Relaxed structures from a DFT study of rutile TiO2 with 1 Al for Ti and 1 Ta for Ti in 8 formula units; lowest arrangement found, (101) film clamped to the lattice of IrO2

They can include metastable forms, forms that only their symmetry keeps from distorting, and reference structures, such as a clean host or a free molecule. Many lattices were held, and may come from another functional. Learned potentials proposed many of the starting structures, and made any amorphous part.

A crystal, started in the rutile structure (1 Al, 16 O, 1 Ta and 6 Ti atoms), relaxed in PBEsol while clamped as a (101) film:
24
Lattice="4.6199 4.4645 -0.2013 4.6385 -4.4803 -0.1992 -4.9413 0.0064 -5.71" pbc="T T T"
Ti -0.342 -0.06 -5.865
O -3.451 1.344 -5.762
Ti 2.017 2.148 -4.652
Ti 2.166 -2.187 -4.574
O 3.554 0.929 -4.627
O 0.676 -0.904 -4.486
O 0.672 3.553 -4.511
O -1.063 0.925 -4.402
Ta 4.532 0.028 -3.19
O 3.063 -1.328 -3.077
O 3.06 3.151 -3.111
O 1.352 -3.123 -2.996
Ti -0.161 -0.035 -2.956
O 1.332 1.332 -3.04
O 3.724 -3.541 -1.66
O 5.462 -0.932 -1.717
Al 2.281 -2.228 -1.608
O 3.707 0.927 -1.629
Ti 2.267 2.246 -1.638
O 0.85 -0.905 -1.543
O 7.86 -1.317 -0.349
O 6.106 1.319 -0.336
O 3.216 -1.331 -0.196
Ti 0.063 0.044 -0.135

A crystal, started in the rutile structure (1 Al, 16 O, 1 Ta and 6 Ti atoms), relaxed in r2SCAN+rVV10 while clamped as a (101) film:
24
Lattice="4.6089 4.4633 -0.2005 4.6325 -4.4841 -0.199 -4.9137 0.0086 -5.7233" pbc="T T T"
Ti -0.312 -0.049 -5.877
O -3.431 1.344 -5.78
Ti 2.043 2.163 -4.666
Ti 2.162 -2.204 -4.577
O 3.561 0.924 -4.635
O 0.689 -0.906 -4.496
O 0.683 3.556 -4.517
O -1.052 0.924 -4.416
Ta 4.526 0.016 -3.193
O 3.067 -1.335 -3.077
O 1.334 1.333 -3.051
O 3.062 3.15 -3.12
O 1.359 -3.124 -2.998
Ti -0.139 -0.021 -2.957
O 3.718 -3.546 -1.664
O 5.46 -0.934 -1.721
Al 2.282 -2.231 -1.61
O 3.704 0.925 -1.638
Ti 2.273 2.251 -1.641
O 0.855 -0.909 -1.546
O 7.845 -1.325 -0.344
O 6.095 1.321 -0.337
O 3.211 -1.334 -0.203
Ti 0.057 0.035 -0.132

A crystal, started in the rutile structure (1 Al, 16 O, 1 Ta and 6 Ti atoms), relaxed in LDA while clamped as a (101) film:
24
Lattice="4.5815 4.429 -0.2087 4.6075 -4.4501 -0.2066 -4.9028 0.0071 -5.6581" pbc="T T T"
Ti -0.316 -0.04 -5.818
O -3.426 1.326 -5.718
O 3.529 0.922 -4.606
Ti 2.028 2.156 -4.621
Ti 2.127 -2.2 -4.543
O 0.672 -0.905 -4.451
O 0.661 3.52 -4.485
O -1.054 0.923 -4.366
Ta 4.485 0.009 -3.172
O 3.035 -1.322 -3.056
O 3.03 3.128 -3.105
O 1.348 -3.107 -2.978
O 1.322 1.317 -3.022
Ti -0.139 -0.016 -2.932
O 3.696 -3.516 -1.657
O 5.424 -0.934 -1.71
Al 2.264 -2.216 -1.597
O 3.683 0.926 -1.622
Ti 2.258 2.236 -1.631
O 0.841 -0.908 -1.534
O 7.797 -1.31 -0.359
O 6.059 1.301 -0.343
O 3.193 -1.316 -0.202
Ti 0.049 0.029 -0.129
